Relaxed point defects in Si30C28BN (P3)

Each is one defect in a periodic cell, named by the atoms that it adds and removes. Nearby atoms may have rearranged, and its site needn't be the most stable one. Unless it was free, the lattice is the bulk crystal's, which may come from another functional.

One B vacancy (B2C84N3Si90, charge +1), loosely relaxed in r2SCAN:
179
Lattice="8.0059 4.6222 0 0 9.2444 0 0 0 25.2156" pbc="T T T"
Si 0.238 3.046 0.047
Si 5.382 9.235 0.01
B 5.333 3.097 1.871
C 2.668 4.645 1.862
C 7.988 4.787 1.885
N 5.291 6.203 1.899
B 2.596 7.706 1.877
C 5.285 9.241 1.895
N 7.977 10.69 1.893
N 2.702 10.771 1.852
Si 1.78 3.072 2.301
Si 1.734 6.132 2.535
Si 4.381 7.734 2.549
Si 1.749 9.291 2.532
Si 4.444 10.785 2.543
Si 4.42 4.635 2.552
Si 6.999 6.295 2.59
Si 6.974 9.158 2.616
Si 7.102 12.382 2.556
C 1.707 3.078 4.294
C 4.405 4.662 4.429
C 1.72 6.161 4.417
C 7.051 6.183 4.445
C 4.43 7.713 4.435
C 1.74 9.285 4.416
C 4.393 10.793 4.425
C 7.117 12.342 4.432
C 7.066 9.285 4.461
Si 2.617 1.559 5.034
Si 5.304 3.097 5.034
Si 2.613 4.624 5.013
Si 2.626 7.715 5.027
Si 7.966 7.721 5.043
Si 7.982 4.641 5.061
Si 5.282 6.181 5.09
Si 5.281 9.26 5.079
Si 7.976 10.805 5.081
C 2.631 1.563 6.922
C 5.311 3.092 6.924
C 2.629 4.617 6.911
C 7.977 4.638 6.94
C 2.634 7.713 6.919
C 7.981 7.715 6.925
C 5.305 9.256 6.95
C 5.306 6.172 6.955
C 7.976 10.796 6.951
Si 0.86 1.551 7.571
Si 3.529 3.088 7.559
Si 0.86 4.627 7.569
Si 6.199 4.626 7.572
Si 3.519 6.165 7.557
Si 0.861 7.712 7.572
Si 6.199 7.712 7.572
Si 3.52 9.253 7.561
Si 6.196 10.795 7.574
C 3.537 3.084 9.446
C 3.532 6.161 9.444
C 3.532 9.248 9.447
C 0.868 1.544 9.453
C 0.869 4.623 9.452
C 6.206 4.623 9.454
C 0.869 7.707 9.454
C 6.208 7.706 9.452
C 6.204 10.788 9.456
Si 1.76 3.08 10.088
Si 4.426 4.62 10.085
Si 1.757 6.161 10.087
Si 7.096 6.161 10.089
Si 4.425 7.701 10.08
Si 1.758 9.244 10.089
Si 7.096 9.243 10.088
Si 4.426 10.784 10.086
Si 7.096 12.325 10.09
C 1.768 3.074 11.981
C 4.436 4.615 11.978
C 1.767 6.156 11.98
C 7.105 6.155 11.981
C 4.435 7.696 11.975
C 1.767 9.238 11.981
C 7.105 9.238 11.98
C 4.435 10.778 11.979
C 7.105 12.319 11.982
Si 0.881 1.537 12.607
Si 3.55 3.078 12.607
Si 0.881 4.619 12.606
Si 6.218 4.619 12.606
Si 3.549 6.159 12.605
Si 0.881 7.7 12.606
Si 6.218 7.7 12.604
Si 3.55 9.24 12.605
Si 6.218 10.781 12.606
C 0.893 1.538 14.497
C 3.561 3.079 14.497
C 0.893 4.619 14.496
C 6.229 4.62 14.496
C 3.561 6.161 14.495
C 0.893 7.701 14.496
C 6.229 7.701 14.495
C 3.561 9.241 14.495
C 6.229 10.782 14.495
Si 0.006 3.082 15.126
Si 2.675 4.623 15.126
Si 0.006 6.163 15.125
Si 5.343 6.163 15.126
Si 2.674 7.703 15.126
Si 0.006 9.244 15.126
Si 5.343 9.244 15.125
Si 2.675 10.784 15.126
Si 5.344 12.325 15.126
C 0.019 3.083 17.025
C 2.687 4.625 17.026
C 0.018 6.164 17.023
C 5.356 6.165 17.025
C 2.686 7.706 17.025
C 0.018 9.246 17.025
C 5.356 9.245 17.024
C 2.688 10.785 17.026
C 5.356 12.328 17.026
Si 0.909 1.537 17.643
Si 3.577 3.079 17.643
Si 0.908 4.621 17.644
Si 6.246 4.621 17.644
Si 3.578 6.163 17.646
Si 0.907 7.7 17.643
Si 6.247 7.702 17.643
Si 3.578 9.24 17.646
Si 6.246 10.781 17.643
C 0.919 1.531 19.54
C 3.584 3.074 19.536
C 0.917 4.618 19.541
C 6.254 4.618 19.54
C 3.588 6.16 19.546
C 0.914 7.695 19.539
C 6.258 7.696 19.538
C 3.589 9.235 19.545
C 6.255 10.776 19.539
Si 1.805 3.072 20.159
Si 4.475 4.61 20.161
Si 1.808 6.155 20.167
Si 7.147 6.155 20.164
Si 4.488 7.693 20.173
Si 1.808 9.227 20.162
Si 7.145 9.23 20.166
Si 4.477 10.776 20.161
Si 7.14 12.316 20.163
C 1.808 3.067 22.062
C 4.479 4.603 22.06
C 7.161 6.148 22.073
C 1.817 6.152 22.077
C 4.51 7.688 22.093
C 1.819 9.213 22.066
C 7.156 9.226 22.076
C 4.483 10.771 22.061
C 7.138 12.311 22.065
Si 0.94 1.518 22.665
Si 3.586 3.067 22.67
Si 0.927 4.614 22.682
Si 6.258 4.619 22.678
Si 3.609 6.149 22.68
Si 0.905 7.687 22.687
Si 6.302 7.687 22.724
Si 3.604 9.234 22.676
Si 6.262 10.767 22.682
C 0.977 1.488 24.563
C 3.575 3.07 24.564
C 0.952 4.641 24.596
C 6.257 4.636 24.572
C 3.627 6.166 24.57
C 0.883 7.69 24.591
C 3.62 9.228 24.564
C 6.265 10.76 24.578
C 6.352 7.685 24.712
Si 2.735 4.643 25.19
Si 0.015 6.147 25.198
Si 5.381 6.162 25.206
Si 2.688 7.701 25.18
Si 0.02 9.255 25.202
Si 2.742 10.754 25.167
Si 5.366 12.325 25.173

One B vacancy (B2C84N3Si90, charge +3), loosely relaxed in r2SCAN:
179
Lattice="8.0059 4.6222 0 0 9.2444 0 0 0 25.2156" pbc="T T T"
C 0.022 0.045 1.875
N 2.644 1.56 1.891
B 5.335 3.082 1.869
C 2.626 4.609 1.873
N 0.002 6.135 1.89
N 5.367 6.197 1.887
B 2.669 7.701 1.876
C 5.37 9.225 1.878
Si 1.904 3.078 2.589
Si 4.44 4.616 2.568
Si 7.065 6.078 2.579
Si 1.78 6.154 2.56
Si 4.454 7.723 2.56
Si 1.781 9.252 2.56
Si 7.055 9.372 2.592
Si 4.467 10.776 2.563
Si 7.11 12.362 2.569
C 1.787 3.07 4.416
C 4.441 4.659 4.435
C 1.764 6.156 4.431
C 7.103 6.179 4.413
C 4.475 7.705 4.432
C 1.778 9.277 4.432
C 7.133 9.266 4.417
C 4.433 10.775 4.433
C 7.147 12.33 4.436
Si 0.001 3.086 5.073
Si 5.339 3.088 5.062
Si 2.669 4.646 5.085
Si 0.021 6.183 5.101
Si 5.321 6.179 5.099
Si 2.671 7.709 5.054
Si 0.018 9.245 5.084
Si 5.324 9.241 5.085
Si 2.674 10.767 5.102
C 0.002 3.086 6.929
C 5.338 3.085 6.933
C 2.667 4.619 6.944
C 8.004 4.631 6.943
C 2.67 7.707 6.927
C 5.346 9.248 6.944
C 2.669 1.547 6.953
C 5.342 6.165 6.952
C 8.005 10.786 6.953
Si 0.889 1.541 7.59
Si 3.562 3.081 7.59
Si 0.89 4.622 7.591
Si 6.226 4.619 7.59
Si 3.555 6.165 7.586
Si 0.893 7.705 7.587
Si 6.228 7.703 7.59
Si 3.558 9.24 7.587
Si 6.225 10.788 7.591
C 0.888 1.539 9.456
C 3.559 3.078 9.458
C 0.888 4.618 9.458
C 6.226 4.618 9.458
C 3.556 6.159 9.455
C 0.888 7.702 9.455
C 6.228 7.701 9.457
C 3.559 9.241 9.456
C 6.225 10.783 9.459
Si 1.778 3.076 10.1
Si 4.446 4.615 10.101
Si 1.777 6.157 10.099
Si 7.115 6.156 10.1
Si 4.446 7.697 10.099
Si 1.778 9.239 10.098
Si 7.114 9.239 10.101
Si 4.446 10.78 10.101
Si 7.114 12.32 10.101
C 1.777 3.073 11.983
C 4.445 4.614 11.984
C 1.776 6.154 11.982
C 7.114 6.154 11.982
C 4.446 7.695 11.982
C 1.777 9.236 11.982
C 7.114 9.236 11.983
C 4.445 10.776 11.985
C 7.114 12.317 11.985
Si 0.888 1.536 12.609
Si 3.556 3.077 12.611
Si 0.888 4.617 12.61
Si 6.226 4.618 12.611
Si 3.557 6.158 12.609
Si 0.889 7.699 12.609
Si 6.226 7.699 12.61
Si 3.557 9.239 12.61
Si 6.226 10.78 12.611
C 0.89 1.539 14.496
C 3.559 3.08 14.497
C 0.889 4.621 14.497
C 6.227 4.62 14.497
C 3.558 6.161 14.496
C 0.89 7.702 14.496
C 6.227 7.702 14.496
C 3.558 9.243 14.497
C 6.227 10.784 14.498
Si 0.002 0.002 15.121
Si 2.67 1.543 15.121
Si 0.001 3.083 15.121
Si 5.338 3.084 15.123
Si 2.67 4.625 15.121
Si 0.002 6.165 15.121
Si 5.338 6.165 15.121
Si 2.67 7.706 15.12
Si 5.339 9.246 15.121
C 0.003 0.005 17.023
C 2.673 1.546 17.023
C 0.003 3.087 17.024
C 5.34 3.087 17.024
C 2.672 4.629 17.023
C 0.003 6.17 17.024
C 5.339 6.169 17.023
C 2.672 7.71 17.023
C 5.339 9.251 17.023
Si 0.892 1.542 17.626
Si 3.56 3.084 17.629
Si 0.891 4.625 17.628
Si 6.228 4.625 17.629
Si 3.56 6.166 17.631
Si 0.892 7.706 17.631
Si 6.227 7.706 17.627
Si 3.559 9.246 17.631
Si 6.229 10.788 17.629
C 0.893 1.539 19.534
C 3.559 3.081 19.534
C 0.89 4.624 19.535
C 6.228 4.623 19.535
C 3.56 6.163 19.541
C 0.89 7.702 19.54
C 6.226 7.703 19.535
C 3.559 9.246 19.54
C 6.229 10.785 19.535
Si 1.778 3.079 20.135
Si 4.448 4.616 20.143
Si 1.78 6.16 20.144
Si 7.118 6.16 20.135
Si 4.447 7.702 20.143
Si 1.779 9.239 20.143
Si 7.115 9.24 20.135
Si 4.45 10.784 20.143
Si 7.114 12.323 20.144
C 1.775 3.076 22.059
C 4.448 4.61 22.058
C 1.781 6.158 22.074
C 7.119 6.158 22.06
C 4.441 7.698 22.074
C 1.779 9.231 22.074
C 7.114 9.233 22.059
C 4.45 10.78 22.058
C 7.111 12.32 22.058
Si 0.895 1.536 22.628
Si 0.887 4.623 22.628
Si 6.223 7.697 22.629
Si 3.556 3.075 22.651
Si 6.226 4.622 22.653
Si 3.568 6.147 22.663
Si 0.875 7.696 22.663
Si 3.562 9.254 22.664
Si 6.23 10.781 22.652
C 0.905 1.533 24.611
C 3.543 3.076 24.564
C 0.887 4.63 24.61
C 6.233 4.635 24.565
C 3.572 6.147 24.577
C 0.871 7.697 24.577
C 6.214 7.698 24.612
C 3.563 9.258 24.578
C 6.237 10.773 24.565
Si -0.001 3.079 24.99
Si 5.338 3.084 25.159
Si 2.686 4.617 25.185
Si 5.335 6.145 25.169
Si 2.669 7.703 25.175
Si 5.334 9.265 25.191
Si 2.691 10.791 25.17
Si 7.992 10.799 25.166
Si 7.997 13.857 25.189

One B vacancy (B2C84N3Si90, charge -1), loosely relaxed in r2SCAN:
179
Lattice="8.0059 4.6222 0 0 9.2444 0 0 0 25.2156" pbc="T T T"
Si 0.008 0.008 0.013
Si 2.671 4.635 0.005
Si 5.335 9.242 0.009
Si 0.008 3.112 0.543
B 5.337 3.081 1.888
C 2.692 4.645 1.886
N 5.274 6.144 1.885
N 0.006 6.228 1.881
B 2.664 7.708 1.875
C 0.014 9.231 1.893
C 5.316 9.247 1.886
N 2.715 10.761 1.883
Si 7.13 9.234 2.339
Si 1.771 3.084 2.351
Si 7.102 6.181 2.379
Si 4.429 4.633 2.531
Si 1.774 6.154 2.513
Si 4.459 7.714 2.516
Si 1.775 9.265 2.516
Si 4.457 10.762 2.53
Si 7.135 12.354 2.532
C 1.775 3.075 4.328
C 7.107 6.171 4.347
C 7.137 9.244 4.321
C 4.443 4.651 4.423
C 1.764 6.158 4.408
C 4.473 7.698 4.409
C 1.778 9.276 4.41
C 4.433 10.776 4.421
C 7.143 12.321 4.424
Si -0.001 0.012 5.007
Si 2.661 1.551 5.019
Si 0.001 3.079 4.961
Si 5.339 3.084 5.004
Si 2.658 4.617 5
Si 0.002 6.15 5.015
Si 5.347 6.168 5.025
Si 2.67 7.708 4.994
Si 5.353 9.24 4.997
C 2.665 1.55 6.918
C 0.001 3.082 6.886
C 5.338 3.083 6.915
C 2.663 4.615 6.909
C 8.004 4.63 6.914
C 5.346 6.163 6.922
C 2.67 7.705 6.904
C 5.35 9.244 6.908
C 8.002 10.776 6.917
Si 0.886 1.543 7.532
Si 3.559 3.081 7.538
Si 0.886 4.612 7.532
Si 6.227 4.618 7.54
Si 3.557 6.158 7.527
Si 0.888 7.701 7.526
Si 6.233 7.701 7.533
Si 3.561 9.243 7.524
Si 6.225 10.783 7.538
C 0.887 1.539 9.435
C 3.558 3.078 9.439
C 0.887 4.616 9.435
C 6.226 4.617 9.44
C 3.556 6.157 9.432
C 0.887 7.699 9.431
C 6.229 7.7 9.435
C 3.559 9.241 9.43
C 6.225 10.781 9.439
Si 1.777 3.075 10.067
Si 4.446 4.615 10.068
Si 1.776 6.155 10.063
Si 7.114 6.156 10.068
Si 4.446 7.696 10.062
Si 1.777 9.238 10.061
Si 7.114 9.238 10.068
Si 4.446 10.779 10.067
Si 7.114 12.319 10.068
C 1.776 3.072 11.971
C 4.445 4.614 11.972
C 1.776 6.153 11.969
C 7.114 6.154 11.972
C 4.445 7.695 11.968
C 1.776 9.235 11.968
C 7.114 9.235 11.972
C 4.445 10.776 11.972
C 7.114 12.317 11.972
Si 0.888 1.536 12.598
Si 3.556 3.077 12.599
Si 0.888 4.617 12.599
Si 6.225 4.617 12.599
Si 3.556 6.158 12.598
Si 0.889 7.699 12.598
Si 6.225 7.699 12.599
Si 3.556 9.239 12.598
Si 6.225 10.78 12.599
C 0.89 1.539 14.493
C 3.559 3.08 14.494
C 0.89 4.621 14.494
C 6.227 4.621 14.495
C 3.558 6.162 14.493
C 0.89 7.702 14.493
C 6.227 7.702 14.493
C 3.558 9.243 14.493
C 6.227 10.784 14.495
Si 0.002 0.002 15.132
Si 2.67 1.543 15.132
Si 0.001 3.083 15.131
Si 5.338 3.083 15.134
Si 2.67 4.625 15.132
Si 0.002 6.165 15.132
Si 5.338 6.165 15.132
Si 2.67 7.706 15.132
Si 5.338 9.246 15.132
C 0.004 0.007 17.03
C 2.672 1.546 17.03
C 0.003 3.088 17.029
C 5.341 3.088 17.033
C 2.672 4.63 17.03
C 0.005 6.17 17.03
C 5.34 6.17 17.03
C 2.672 7.71 17.03
C 5.34 9.251 17.03
Si 0.892 1.544 17.664
Si 3.558 3.084 17.663
Si 0.892 4.625 17.666
Si 6.23 4.627 17.665
Si 3.56 6.167 17.667
Si 0.893 7.707 17.667
Si 6.23 7.707 17.665
Si 3.559 9.246 17.667
Si 6.231 10.786 17.664
C 3.555 3.082 19.55
C 0.89 1.544 19.551
C 0.89 4.623 19.553
C 6.23 4.628 19.551
C 3.561 6.166 19.556
C 0.892 7.705 19.555
C 6.23 7.704 19.552
C 3.559 9.246 19.556
C 6.232 10.782 19.551
Si 1.772 3.08 20.203
Si 4.449 4.617 20.188
Si 1.778 6.156 20.201
Si 7.122 6.167 20.204
Si 4.456 7.703 20.202
Si 1.775 9.249 20.201
Si 7.121 9.235 20.204
Si 4.451 10.786 20.189
Si 7.114 12.325 20.189
C 1.768 3.078 22.098
C 4.448 4.609 22.073
C 1.776 6.149 22.094
C 7.121 6.166 22.1
C 4.461 7.701 22.099
C 1.77 9.25 22.098
C 7.122 9.229 22.1
C 4.453 10.784 22.074
C 7.109 12.322 22.074
Si 3.549 3.076 22.711
Si 6.228 4.63 22.712
Si 3.568 6.155 22.707
Si 0.88 7.7 22.707
Si 3.561 9.253 22.707
Si 6.236 10.776 22.712
Si 0.88 1.56 22.785
Si 0.882 4.608 22.782
Si 6.251 7.7 22.787
C 3.541 3.077 24.587
C 6.23 4.638 24.589
C 3.579 6.153 24.574
C 0.869 7.704 24.575
C 3.562 9.264 24.575
C 6.244 10.772 24.588
C 0.882 1.563 24.698
C 0.888 4.619 24.682
C 6.248 7.702 24.699
Si 2.667 1.54 25.211
Si 5.338 3.082 25.194
Si 0.011 6.169 25.208
Si 5.336 6.171 25.211
Si 2.669 7.709 25.18

One B vacancy (B2C84N3Si90, charge +2, atomic moments summing to 0.5 μB), loosely relaxed in r2SCAN:
179
Lattice="8.0059 4.6222 0 0 9.2444 0 0 0 25.2156" pbc="T T T"
C 0.033 0.031 1.873
B 5.335 3.088 1.871
C 2.607 4.578 1.882
N 5.394 6.208 1.884
B 2.67 7.673 1.878
C 5.327 9.248 1.878
N 2.689 10.763 1.889
N 7.998 10.792 1.883
Si 1.767 6.131 2.55
Si 4.459 7.725 2.548
Si 1.797 9.238 2.548
Si 7.051 9.329 2.516
Si 1.831 3 2.552
Si 4.431 4.615 2.563
Si 7.14 6.117 2.552
Si 4.464 10.775 2.555
Si 7.116 12.365 2.556
C 1.794 3.071 4.416
C 4.446 4.663 4.432
C 1.763 6.154 4.426
C 7.116 6.189 4.401
C 4.477 7.708 4.426
C 1.786 9.276 4.426
C 7.128 9.269 4.391
C 4.437 10.782 4.432
C 7.149 12.336 4.43
Si 5.342 3.091 5.048
Si 2.674 7.707 5.038
Si 0.009 3.1 5.05
Si 2.67 4.637 5.067
Si 0.011 6.176 5.077
Si 5.332 6.183 5.078
Si 5.336 9.249 5.065
Si 0.022 9.251 5.065
Si 2.677 10.776 5.089
C 0.001 0.014 6.935
C 0.003 3.091 6.922
C 5.341 3.089 6.929
C 2.669 4.623 6.938
C 5.347 6.17 6.942
C 2.672 7.708 6.922
C 5.347 9.25 6.937
C 8.005 10.788 6.943
C 2.671 1.548 6.951
Si 0.891 1.547 7.578
Si 3.563 3.084 7.578
Si 0.891 4.625 7.578
Si 6.229 4.624 7.576
Si 3.559 6.166 7.572
Si 0.894 7.707 7.571
Si 6.231 7.708 7.578
Si 3.561 9.242 7.574
Si 6.227 10.79 7.577
C 0.889 7.704 9.449
C 0.888 1.543 9.453
C 3.56 3.081 9.455
C 0.889 4.622 9.454
C 6.227 4.621 9.453
C 3.559 6.162 9.45
C 6.229 7.704 9.453
C 3.56 9.243 9.452
C 6.226 10.786 9.454
Si 1.779 3.079 10.092
Si 4.448 4.618 10.093
Si 1.779 6.16 10.09
Si 7.115 6.159 10.092
Si 4.447 7.699 10.091
Si 1.778 9.241 10.089
Si 7.115 9.242 10.092
Si 4.447 10.782 10.093
Si 7.115 12.323 10.092
C 1.777 3.075 11.981
C 4.446 4.615 11.982
C 1.777 6.156 11.98
C 7.114 6.156 11.981
C 4.446 7.696 11.98
C 1.777 9.237 11.979
C 7.114 9.238 11.981
C 4.445 10.778 11.982
C 7.115 12.319 11.981
Si 0.889 1.538 12.607
Si 3.557 3.078 12.607
Si 0.889 4.619 12.607
Si 6.226 4.619 12.608
Si 3.557 6.16 12.607
Si 0.889 7.701 12.607
Si 6.226 7.701 12.607
Si 3.557 9.241 12.607
Si 6.226 10.782 12.607
C 0.89 1.54 14.496
C 3.559 3.081 14.497
C 0.89 4.622 14.496
C 6.227 4.621 14.497
C 3.558 6.162 14.496
C 0.89 7.703 14.496
C 6.227 7.703 14.496
C 3.558 9.243 14.496
C 6.227 10.785 14.497
Si 0.002 0.002 15.124
Si 2.67 1.543 15.123
Si 0.001 3.084 15.123
Si 5.338 3.084 15.124
Si 2.67 4.625 15.123
Si 0.001 6.166 15.123
Si 5.338 6.166 15.123
Si 2.67 7.706 15.124
Si 5.338 9.247 15.123
C 0.002 0.005 17.025
C 2.671 1.546 17.024
C 0.002 3.087 17.024
C 5.34 3.087 17.026
C 2.671 4.628 17.025
C 0.003 6.169 17.025
C 5.339 6.168 17.025
C 2.671 7.709 17.025
C 5.338 9.25 17.025
Si 0.891 1.542 17.636
Si 3.559 3.083 17.637
Si 0.891 4.625 17.636
Si 6.228 4.624 17.638
Si 3.559 6.165 17.639
Si 0.892 7.705 17.64
Si 6.227 7.705 17.636
Si 3.559 9.245 17.64
Si 6.228 10.786 17.637
C 0.89 1.54 19.538
C 3.556 3.079 19.537
C 0.889 4.622 19.539
C 6.227 4.623 19.539
C 3.558 6.161 19.544
C 0.889 7.702 19.545
C 6.225 7.702 19.538
C 3.557 9.244 19.544
C 6.228 10.783 19.537
Si 7.115 9.238 20.15
Si 1.776 3.078 20.151
Si 4.447 4.614 20.155
Si 1.778 6.157 20.159
Si 7.117 6.161 20.152
Si 4.446 7.699 20.157
Si 1.776 9.241 20.157
Si 4.448 10.782 20.154
Si 7.112 12.322 20.154
C 1.771 3.076 22.068
C 4.446 4.606 22.062
C 1.778 6.154 22.081
C 7.118 6.159 22.069
C 4.441 7.695 22.078
C 1.773 9.236 22.08
C 7.112 9.231 22.066
C 4.448 10.778 22.061
C 7.108 12.319 22.061
Si 0.889 1.542 22.666
Si 3.553 3.071 22.667
Si 0.882 4.618 22.662
Si 6.225 4.622 22.667
Si 3.566 6.144 22.678
Si 0.874 7.696 22.674
Si 6.224 7.697 22.66
Si 3.558 9.25 22.673
Si 6.228 10.778 22.666
C 0.896 1.546 24.634
C 3.54 3.07 24.569
C 0.882 4.633 24.625
C 6.234 4.635 24.569
C 3.572 6.139 24.583
C 0.87 7.699 24.574
C 6.21 7.699 24.619
C 3.556 9.252 24.571
C 6.234 10.772 24.569
Si 7.992 7.719 25.108
Si 5.336 3.084 25.17
Si 2.679 4.61 25.204
Si 5.337 6.148 25.185
Si 2.667 7.697 25.18
Si 5.322 9.264 25.204
Si 2.691 10.781 25.188
Si 7.99 10.805 25.185
Si 8.001 13.858 25.198

One C vacancy (B3C83N3Si90, charge +2), loosely relaxed in r2SCAN:
179
Lattice="8.0059 4.6222 0 0 9.2444 0 0 0 25.2156" pbc="T T T"
B 5.334 3.082 1.888
C 2.686 4.633 1.872
N 5.325 6.168 1.88
B 2.665 7.702 1.876
C 0.013 9.23 1.871
C 5.328 9.248 1.872
N 2.674 10.784 1.882
N 8.003 10.802 1.882
B 8.003 7.705 1.996
Si 1.887 3.087 2.483
Si 4.439 4.641 2.535
Si 1.778 6.146 2.526
Si 7.064 6.072 2.478
Si 4.459 7.721 2.527
Si 1.772 9.258 2.526
Si 7.066 9.345 2.482
Si 4.445 10.767 2.536
Si 7.132 12.343 2.536
Si 0.003 3.09 4.238
C 1.848 3.078 4.39
C 4.443 4.663 4.44
C 7.081 6.123 4.384
C 1.759 6.15 4.429
C 4.481 7.703 4.428
C 1.774 9.283 4.427
C 7.091 9.314 4.39
C 4.427 10.772 4.439
C 7.151 12.325 4.441
Si 0.008 0.008 5.049
Si 5.339 3.088 5.028
Si 2.67 7.709 5.014
Si 2.665 1.54 5.072
Si 2.667 4.631 5.051
Si 0.008 6.166 5.07
Si 5.339 6.176 5.066
Si 5.337 9.244 5.055
C 5.338 3.084 6.932
C 2.661 4.604 6.94
C 7.996 4.649 6.938
C 5.365 6.167 6.948
C 2.671 7.71 6.922
C 5.354 9.245 6.944
C 2.659 1.556 6.953
C 7.995 10.772 6.951
Si 0.921 1.489 7.638
Si 3.569 3.079 7.588
Si 6.223 4.612 7.588
Si 0.913 4.663 7.635
Si 3.548 6.179 7.59
Si 0.907 7.705 7.589
Si 6.169 7.708 7.637
Si 3.555 9.237 7.583
Si 6.218 10.792 7.588
C 0.885 1.55 9.48
C 3.559 3.081 9.464
C 0.887 4.617 9.484
C 6.227 4.622 9.463
C 3.558 6.163 9.463
C 0.89 7.704 9.462
C 6.236 7.705 9.481
C 3.559 9.244 9.458
C 6.226 10.785 9.464
Si 1.789 3.081 10.124
Si 4.448 4.617 10.109
Si 1.783 6.169 10.117
Si 7.11 6.152 10.122
Si 4.436 7.702 10.115
Si 1.785 9.232 10.114
Si 7.111 9.252 10.124
Si 4.448 10.785 10.11
Si 7.113 12.323 10.11
C 1.778 3.075 11.997
C 4.446 4.615 11.99
C 1.777 6.157 11.994
C 7.114 6.156 11.996
C 4.446 7.698 11.993
C 1.777 9.239 11.992
C 7.114 9.239 11.998
C 4.445 10.778 11.991
C 7.114 12.319 11.991
Si 0.888 1.538 12.629
Si 3.559 3.078 12.628
Si 0.889 4.619 12.63
Si 6.225 4.618 12.627
Si 3.559 6.158 12.627
Si 0.886 7.701 12.627
Si 6.226 7.701 12.629
Si 3.558 9.244 12.627
Si 6.225 10.784 12.628
C 0.889 1.54 14.505
C 3.559 3.081 14.505
C 0.889 4.622 14.506
C 6.226 4.621 14.505
C 3.558 6.162 14.504
C 0.889 7.703 14.504
C 6.226 7.703 14.505
C 3.558 9.243 14.504
C 6.226 10.785 14.505
Si 0 0.002 15.14
Si 2.67 1.543 15.139
Si 0.001 3.084 15.141
Si 5.338 3.084 15.141
Si 2.67 4.625 15.14
Si 0 6.166 15.14
Si 5.338 6.165 15.139
Si 2.669 7.706 15.139
Si 5.338 9.247 15.14
C 0.002 0.006 17.029
C 2.671 1.546 17.029
C 0.002 3.087 17.03
C 5.339 3.087 17.03
C 2.67 4.628 17.029
C 0.002 6.168 17.029
C 5.339 6.168 17.029
C 2.67 7.709 17.029
C 5.339 9.25 17.029
Si 0.891 1.542 17.65
Si 3.558 3.083 17.649
Si 6.227 7.705 17.65
Si 6.228 10.786 17.649
Si 0.89 4.624 17.651
Si 6.227 4.624 17.65
Si 3.559 6.164 17.65
Si 0.89 7.705 17.65
Si 3.558 9.246 17.651
C 0.89 1.538 19.54
C 3.555 3.079 19.538
C 0.889 4.621 19.54
C 6.227 4.622 19.539
C 3.558 6.161 19.54
C 0.888 7.701 19.54
C 6.226 7.701 19.539
C 3.557 9.243 19.541
C 6.227 10.782 19.538
Si 1.775 3.077 20.162
Si 4.446 4.614 20.16
Si 1.778 6.157 20.163
Si 7.117 6.16 20.163
Si 4.446 7.699 20.162
Si 1.776 9.238 20.162
Si 7.115 9.236 20.162
Si 4.448 10.782 20.16
Si 7.112 12.321 20.16
C 1.771 3.073 22.066
C 4.445 4.607 22.059
C 1.778 6.153 22.066
C 7.117 6.157 22.067
C 4.444 7.695 22.066
C 1.774 9.232 22.066
C 7.114 9.229 22.066
C 4.448 10.778 22.059
C 7.108 12.317 22.059
Si 0.891 1.534 22.677
Si 3.55 3.072 22.668
Si 0.886 4.619 22.678
Si 6.225 4.622 22.669
Si 3.563 6.15 22.666
Si 0.878 7.694 22.666
Si 6.223 7.694 22.678
Si 3.557 9.246 22.666
Si 6.23 10.775 22.668
C 0.898 1.531 24.597
C 3.54 3.072 24.569
C 0.888 4.627 24.597
C 6.229 4.632 24.57
C 3.569 6.148 24.563
C 0.872 7.694 24.563
C 6.215 7.695 24.597
C 3.559 9.253 24.563
C 6.237 10.77 24.57
Si 5.335 3.08 25.174
Si 2.677 4.625 25.186
Si 5.33 6.156 25.161
Si 2.667 7.702 25.166
Si 8.005 7.703 25.204
Si 0 9.234 25.187
Si 5.329 9.249 25.187
Si 2.677 10.779 25.16
Si 8.004 10.792 25.16
